Relaxed surfaces of PaOBr3 (C2/m)

Miller indices refer to the conventional cell with roughly a = 16.9 Å, b = 3.9 Å, c = 9.3 Å, beta = 113.7°. A slab's termination, or an adsorbate's site, needn't be the most stable one. Unless it was free, the lattice is the bulk crystal's, which may come from another functional.

A (40-1) slab (18 Br, 6 O and 6 Pa atoms), relaxed in r2SCAN+rVV10:
30
Lattice="3.9919 0 0 1.9959 17.0682 0 0 0 29.5287" pbc="T T F"
Br 3.993 2.698 7.735
Br 1.996 6.09 8.053
Br 1.997 0.358 10.136
Pa 3.993 2.507 10.385
O 1.997 3.373 10.498
O 3.992 4.824 10.569
Pa 1.996 5.692 10.68
Br 3.991 7.844 10.948
Br 3.993 11.63 11.881
Br 1.995 14.979 12.391
Br 3.993 2.117 13.02
Br 1.996 5.504 13.33
Br 1.997 9.189 14.205
Pa 3.993 11.328 14.524
O 1.997 12.192 14.658
O 3.991 13.628 14.871
Pa 1.995 14.492 15.005
Br 3.991 16.631 15.324
Br 1.996 3.248 16.199
Br 3.991 6.635 16.509
Br 3.993 10.841 17.138
Br 1.995 14.19 17.647
Br 3.992 0.908 18.581
Pa 1.996 3.06 18.849
O 3.992 3.927 18.96
O 1.995 5.379 19.03
Pa 3.991 6.245 19.144
Br 1.995 8.394 19.393
Br 1.996 2.662 21.475
Br 3.991 6.054 21.794

A (001) slab (12 Br, 4 O and 4 Pa atoms), relaxed in r2SCAN+rVV10:
20
Lattice="3.9919 0 0 -1.9959 8.4505 0 0 0 31.4384" pbc="T T F"
Br 1.996 7.117 7.721
Br 0.001 4.166 9.359
Pa 0 6.775 9.864
Br 1.996 0.963 10.168
O 1.996 6.627 10.724
O 0 6.492 12.17
Br 1.996 3.698 12.695
Pa 1.996 6.333 13.031
Br 0 0.49 13.563
Br 0 5.96 15.161
Br 1.996 2.49 16.277
Br 1.996 7.96 17.875
Pa 0 2.117 18.408
Br 0 4.753 18.743
O 1.996 1.959 19.268
O 0 1.824 20.715
Br 0 7.487 21.27
Pa 1.996 1.675 21.575
Br 1.995 4.285 22.08
Br 0 1.333 23.717
